Relaxed surfaces of Nb3Al6ZnGa5O24 (Cm)

Miller indices refer to the conventional cell with roughly a = 12.2 Å, b = 8.9 Å, c = 9.6 Å, beta = 124.9°. A slab's termination, or an adsorbate's site, needn't be the most stable one. Unless it was free, the lattice is the bulk crystal's, which may come from another functional.

A (10-1) slab (18 Al, 15 Ga, 9 Nb, 72 O and 3 Zn atoms), relaxed in r2SCAN with the first 39 atoms held:
117
Lattice="8.9148 0 0 0 10.3025 0 0 0 27.5618" pbc="T T F"
O 1.48 2.296 12.015
O 7.435 2.296 12.015
O 4.457 2.377 12.034
Ga 1.501 0.413 12.239
Ga 7.413 0.413 12.239
Zn 4.457 0.415 12.273
O 0 6.715 12.272
O 3.015 6.704 12.425
O 5.9 6.704 12.425
Al 0 3.419 12.736
Al 2.983 3.429 12.734
Al 5.932 3.429 12.734
O 1.49 4.503 13.193
O 7.424 4.503 13.193
O 0 10.232 13.168
O 2.905 10.229 13.229
O 6.01 10.229 13.229
O 4.457 4.521 13.256
Nb 1.334 6.393 13.786
Nb 4.457 6.405 13.792
Nb 7.581 6.393 13.786
O 4.457 8.291 14.348
O 0 2.567 14.401
O 2.949 2.576 14.389
O 5.966 2.576 14.389
O 1.467 8.268 14.374
O 7.448 8.268 14.374
Al 0 9.379 14.841
Al 2.959 9.362 14.804
Al 5.956 9.362 14.804
O 3 6.11 15.147
O 5.915 6.11 15.147
Ga 4.457 2.028 15.233
O 0 5.908 15.202
Ga 1.485 2.086 15.347
Ga 7.43 2.086 15.347
O 1.481 0.218 15.547
O 4.457 0.186 15.53
O 7.433 0.218 15.547
Ga 3.192 4.37 7.519
Ga 5.723 4.37 7.519
O 2.985 6.269 7.54
O 5.93 6.269 7.54
O 0 6.352 7.462
Zn 0 4.493 7.803
O 4.457 0.453 7.94
O 1.489 0.442 7.954
O 7.425 0.442 7.954
Al 1.495 7.236 8.167
Al 4.457 7.237 8.208
Al 7.42 7.236 8.167
O 1.633 3.809 8.422
O 7.282 3.809 8.422
O 2.956 8.469 8.425
O 5.958 8.469 8.425
O 0 8.472 8.502
O 4.457 4.137 8.911
Nb 0 0.062 9.032
Nb 2.994 0.04 9.076
Nb 5.921 0.04 9.076
O 0 1.95 9.708
O 2.995 1.911 9.774
O 5.92 1.911 9.774
O 1.508 6.54 9.845
O 7.407 6.54 9.845
O 4.457 6.695 9.949
Al 1.513 2.988 10.097
Al 7.401 2.988 10.097
Al 4.457 2.973 10.247
O 4.457 9.959 10.421
O 1.486 10.026 10.504
O 7.429 10.026 10.504
Ga 0 5.944 10.631
Ga 2.988 5.962 10.721
Ga 5.927 5.962 10.721
O 0 4.112 10.854
O 2.909 4.134 10.977
O 6.006 4.134 10.977
O 2.936 8.703 16.611
O 5.978 8.703 16.611
O 0 8.767 16.747
Zn 0 6.81 16.817
Ga 2.961 6.841 16.821
Ga 5.954 6.841 16.821
O 4.457 2.749 17.027
O 1.473 2.795 17.082
O 7.442 2.795 17.082
Al 4.457 9.804 17.322
Al 1.497 9.825 17.384
Al 7.418 9.825 17.384
O 4.457 6.208 17.653
O 2.974 0.583 17.809
O 5.941 0.583 17.809
O 1.54 6.324 17.783
O 7.375 6.324 17.783
O 0 0.596 17.888
Nb 2.98 2.446 18.472
Nb 5.935 2.446 18.472
Nb 0 2.454 18.544
O 4.457 8.765 18.772
O 2.987 4.33 19.099
O 5.928 4.33 19.099
O 0 4.359 19.149
O 1.577 8.996 19.163
O 7.338 8.996 19.163
Al 4.457 5.566 19.34
Al 1.524 5.548 19.361
Al 7.391 5.548 19.361
Ga 0 8.211 19.493
O 1.504 2.083 19.621
O 4.457 2.06 19.591
O 7.41 2.083 19.621
O 0 6.53 20.1
O 2.983 6.505 20.084
O 5.932 6.505 20.084
Ga 3.174 8.393 20.1
Ga 5.741 8.393 20.1

A (010) slab (18 Al, 15 Ga, 9 Nb, 72 O and 3 Zn atoms), relaxed in r2SCAN with the first 39 atoms held:
117
Lattice="9.5781 0 0 -2.677 9.9486 0 0 0 26.799" pbc="T T F"
O 7.361 6.103 11.847
Ga 3.081 0.401 11.898
O 1.242 0.63 11.942
O 6.225 1.45 11.918
Al 7.793 2.592 11.925
O 4.507 3.319 11.933
O -0.408 3.846 11.891
O 2.389 6.648 11.909
Al -0.921 7.349 11.901
O 0.677 8.473 11.92
Ga 3.84 9.543 11.915
O 5.669 9.298 11.957
Nb 3.452 4.977 12.065
O 3.853 1.109 13.4
O 8.581 1.673 13.4
Al 5.247 2.368 13.4
O 6.844 3.426 13.4
O 2.073 4.273 13.4
Ga 0.265 4.594 13.4
Zn 6.565 5.382 13.4
O 4.694 5.814 13.4
O 0.073 6.45 13.4
Al 1.665 7.576 13.4
O -1.639 8.265 13.4
O 3.052 8.832 13.4
Nb -2.666 9.942 13.4
Nb 3.452 4.977 14.734
O 5.669 9.298 14.842
Ga 3.081 0.401 14.901
O 1.242 0.63 14.857
O 6.225 1.45 14.881
Al 7.793 2.592 14.874
O 4.507 3.319 14.866
O -0.408 3.846 14.908
O 2.389 6.648 14.89
Al -0.921 7.349 14.898
O 0.677 8.473 14.879
Ga 3.84 9.543 14.884
O 7.361 6.103 14.952
O 4.063 1.325 7.133
O 2.93 8.672 7.336
O 0.277 6.518 7.394
O 8.621 1.618 7.496
O 6.675 3.438 7.465
O 2.256 4.283 7.499
O 4.655 5.631 7.496
O -1.722 8.346 7.501
Ga 0.572 4.772 7.64
Ga 6.348 5.188 7.662
Nb 0.031 0.027 7.77
Al 5.258 2.318 7.763
Al 1.658 7.635 7.813
Zn 3.238 0.593 8.652
Nb 3.455 4.951 8.848
Ga 3.688 9.445 8.767
Al 7.859 2.536 8.878
O -0.407 3.91 8.88
O 7.334 6.052 8.88
Al -0.944 7.445 8.882
O 1.327 0.793 8.998
O 6.267 1.408 8.984
O 0.65 8.473 9.024
O 5.518 9.215 8.954
O 4.501 3.304 9.073
O 2.424 6.611 9.075
Nb 0.002 0.006 10.33
O 8.56 1.696 10.444
O 6.826 3.491 10.419
O 2.219 4.31 10.388
Ga 0.404 4.581 10.448
O 4.691 5.606 10.397
O 0.078 6.432 10.423
O -1.667 8.27 10.43
O 3.059 8.834 10.422
O 3.896 1.099 10.453
Al 5.207 2.34 10.521
Ga 6.516 5.365 10.468
Al 1.655 7.6 10.5
O 3.896 1.099 16.346
Al 5.207 2.34 16.278
Ga 6.516 5.365 16.331
Al 1.655 7.6 16.299
O 8.56 1.696 16.355
O 6.826 3.491 16.38
O 2.219 4.31 16.411
Ga 0.404 4.581 16.352
O 4.691 5.606 16.402
O 0.078 6.432 16.376
O -1.667 8.27 16.37
O 3.059 8.834 16.377
Nb 0.002 0.006 16.469
O 4.501 3.304 17.726
O 2.424 6.611 17.724
O 1.327 0.793 17.801
O 6.267 1.408 17.815
O 0.65 8.473 17.775
O 5.518 9.215 17.845
Al 7.859 2.536 17.921
O -0.407 3.91 17.919
O 7.334 6.052 17.919
Al -0.944 7.445 17.917
Nb 3.455 4.951 17.951
Ga 3.688 9.445 18.032
Zn 3.238 0.593 18.147
Nb 0.031 0.027 19.029
Al 5.258 2.318 19.036
Al 1.658 7.635 18.986
Ga 6.348 5.188 19.137
Ga 0.572 4.772 19.159
O 8.621 1.618 19.303
O 6.675 3.438 19.334
O 2.256 4.283 19.3
O 4.655 5.631 19.303
O -1.722 8.346 19.298
O 0.277 6.518 19.405
O 2.93 8.672 19.463
O 4.063 1.325 19.666

A (40-3) slab (24 Al, 20 Ga, 12 Nb, 96 O and 4 Zn atoms), relaxed in r2SCAN with the first 66 atoms held:
156
Lattice="8.9148 0 0 -4.4574 17.3266 0 0 0 26.0693" pbc="T T F"
O 2.978 10.373 11.072
O 5.937 10.373 11.072
O 0 10.456 11.069
Ga 4.457 3.575 11.495
Al 4.457 11.648 11.467
Al -1.474 11.656 11.462
Al 1.474 11.656 11.462
Ga 1.485 3.662 11.59
Ga 7.43 3.662 11.59
O -2.967 12.815 11.618
O 2.967 12.815 11.618
O 0 12.848 11.674
Nb -3.123 14.794 11.685
Nb 0 14.807 11.688
Nb 3.123 14.794 11.685
O 0 16.773 11.721
Zn 0 8.629 11.823
Ga 2.956 8.618 11.79
Ga 5.959 8.618 11.79
O -2.991 16.758 11.751
O 2.991 16.758 11.751
Al 0 0.627 11.905
Al 2.959 0.6 11.874
Al 5.956 0.6 11.874
O 1.481 1.915 12.281
O 4.457 1.88 12.273
O 7.433 1.915 12.281
O 4.457 8.4 12.815
O 4.457 4.771 12.89
O -1.552 8.413 12.874
O 1.552 8.413 12.874
O 1.443 4.801 13.04
O 7.472 4.801 13.04
O -1.457 14.884 13.072
O 1.457 14.884 13.072
O 4.457 14.705 13.18
O -1.508 11.276 13.285
O 1.508 11.276 13.285
O 4.457 11.271 13.299
O 2.978 0.444 13.821
O 5.937 0.444 13.821
O 0 0.528 13.819
Al 1.474 1.728 14.212
Al 4.457 1.719 14.217
Al 7.44 1.728 14.212
Ga 0 10.973 14.245
Ga 2.973 11.06 14.34
Ga 5.942 11.06 14.34
O 0 2.919 14.424
O 2.967 2.886 14.368
O 5.948 2.886 14.368
Nb 0 4.879 14.438
Nb 3.123 4.865 14.435
Nb 5.792 4.865 14.435
O 0 6.845 14.47
O 2.991 6.829 14.501
O 5.924 6.829 14.501
Ga -1.501 16.016 14.54
Ga 1.501 16.016 14.54
Al -1.499 7.998 14.624
Al 1.499 7.998 14.624
Zn 4.457 16.027 14.573
Al 4.457 8.025 14.655
O 0 9.278 15.023
O 2.976 9.313 15.031
O 5.939 9.313 15.031
O 0 7.541 7.52
O 2.978 7.547 7.552
O 5.937 7.547 7.552
O -2.939 13.632 7.743
O 2.939 13.632 7.743
O 0 13.776 7.819
O 1.476 3.133 8.449
O 7.438 3.133 8.449
O 4.457 3.187 8.362
Ga 4.457 13.607 8.62
O 1.503 5.514 8.697
O 7.412 5.514 8.697
Nb -1.465 7.477 8.717
Nb 1.465 7.477 8.717
Nb 4.457 7.479 8.703
O 4.457 9.55 8.749
Ga -1.489 13.661 8.743
Ga 1.489 13.661 8.743
Al 0 4.211 8.831
Al 2.962 4.211 8.787
Al 5.953 4.211 8.787
O 4.457 5.536 8.76
O -1.486 9.551 8.751
O 1.486 9.551 8.751
Ga 1.307 1.261 8.928
Ga 7.608 1.261 8.928
Zn 4.457 1.465 9.195
Al 2.971 10.6 9.233
Al 5.943 10.6 9.233
Al 0 10.6 9.254
O -1.491 11.825 9.513
O 1.491 11.825 9.513
O 4.457 11.81 9.511
O 2.84 0.994 10.011
O 6.075 0.994 10.011
O 0 7.587 10.108
O 4.457 14.699 10.149
O 2.962 7.636 10.189
O 5.953 7.636 10.189
O 0 1.322 10.271
O -1.442 14.723 10.323
O 1.442 14.723 10.323
O 2.958 3.996 10.585
O 5.957 3.996 10.585
O 0 4.137 10.639
O 0 15.565 15.482
O -2.919 15.643 15.568
O 2.919 15.643 15.568
O 1.481 4.982 15.83
O 7.433 4.982 15.83
O 4.457 1.06 15.896
O 0 11.901 15.921
O 4.457 4.894 15.978
O -2.99 11.978 15.97
O 2.99 11.978 15.97
O 1.557 1.283 16.156
O 7.357 1.283 16.156
O 4.457 7.882 16.427
O -1.356 7.839 16.458
O 1.356 7.839 16.458
Ga 0 0.62 16.755
Al 0 9.081 16.825
Al 2.951 8.718 17.084
Al 5.963 8.718 17.084
Ga 3.151 0.928 17.247
Ga 5.763 0.928 17.247
Al -2.954 15.266 17.296
Al 0 15.317 17.273
Al 2.954 15.266 17.296
Ga -1.48 6.155 17.37
Ga 1.48 6.155 17.37
O -1.495 10.015 17.445
O 1.495 10.015 17.445
Nb -1.489 12.052 17.413
Nb 1.489 12.052 17.413
O -1.464 14.032 17.38
O 1.464 14.032 17.38
O 4.457 14.048 17.448
Zn 4.457 6.167 17.496
Nb 4.457 11.961 17.473
O 4.457 9.998 17.562
O -1.483 16.41 17.715
O 1.483 16.41 17.715
O 4.457 16.437 17.725
O 2.873 7.012 18.2
O 6.042 7.012 18.2
O 0 5.79 18.283
O 0 12.045 18.57
O -2.947 12.058 18.602
O 2.947 12.058 18.602

A (20-1) slab (12 Al, 10 Ga, 6 Nb, 48 O and 2 Zn atoms), relaxed in r2SCAN with the first 27 atoms held:
78
Lattice="8.9148 0 0 -4.4574 7.8924 0 0 0 26.0351" pbc="T T F"
Nb 0 0.013 11.175
Nb -1.334 7.892 11.176
Nb 1.334 7.892 11.176
O -1.49 6.013 11.803
O 1.49 6.013 11.803
O 4.457 6.064 11.844
O -1.48 3.534 12.141
O 1.48 3.534 12.141
O 4.457 3.611 12.11
Al 0 4.867 12.068
Al 2.983 4.873 12.06
Al 5.932 4.873 12.06
O 1.457 0.567 12.445
O 7.457 0.567 12.445
O 4.457 0.436 12.608
Ga 1.501 2.139 13.427
Ga 7.413 2.139 13.427
Zn 4.457 2.161 13.453
O 0 5.151 13.917
O 2.949 5.152 13.901
O 5.966 5.152 13.901
O 0 2.292 14.463
O 2.905 2.324 14.514
O 6.01 2.324 14.514
Ga 4.457 5.202 14.907
Ga -1.485 5.316 14.966
Ga 1.485 5.316 14.966
Ga 3.079 2.909 7.223
Ga 5.836 2.909 7.223
O -1.529 5.621 7.865
O 1.529 5.621 7.865
O 4.457 5.82 7.928
Zn 0 2.015 8.164
O 1.672 2.619 8.424
O 7.243 2.619 8.424
O 4.457 2.835 8.504
Ga 0 5.637 8.751
Ga -2.967 5.794 8.884
Ga 2.967 5.794 8.884
O 0 7.283 9.828
O -2.981 7.398 9.948
O 2.981 7.398 9.948
O 0 4.32 10.157
O 2.956 4.379 10.199
O 5.959 4.379 10.199
Al -1.55 3.061 10.264
Al 1.55 3.061 10.264
Al 4.457 3.073 10.305
O 0 1.866 10.382
O 2.999 1.858 10.606
O 5.916 1.858 10.606
O 4.457 6.735 16.006
O -1.481 6.812 16.024
O 1.481 6.812 16.024
O 4.457 3.832 16.119
O -1.461 3.878 16.131
O 1.461 3.878 16.131
Al 2.963 2.446 16.345
Al 5.952 2.446 16.345
Al 0 2.481 16.356
O 4.457 1.304 16.549
O 1.464 1.309 16.556
O 7.45 1.309 16.556
Nb -2.978 7.393 17.358
Nb 0 7.419 17.413
Nb 2.978 7.393 17.358
Al -1.486 4.24 17.943
Al 1.486 4.24 17.943
Al 4.457 4.229 17.93
O -2.969 5.508 18.026
O 0 5.527 18.033
O 2.969 5.508 18.026
O 0 3.132 18.098
O 2.968 3.119 18.073
O 5.946 3.119 18.073
O 4.457 7.8 18.448
O -1.503 7.823 18.463
O 1.503 7.823 18.463
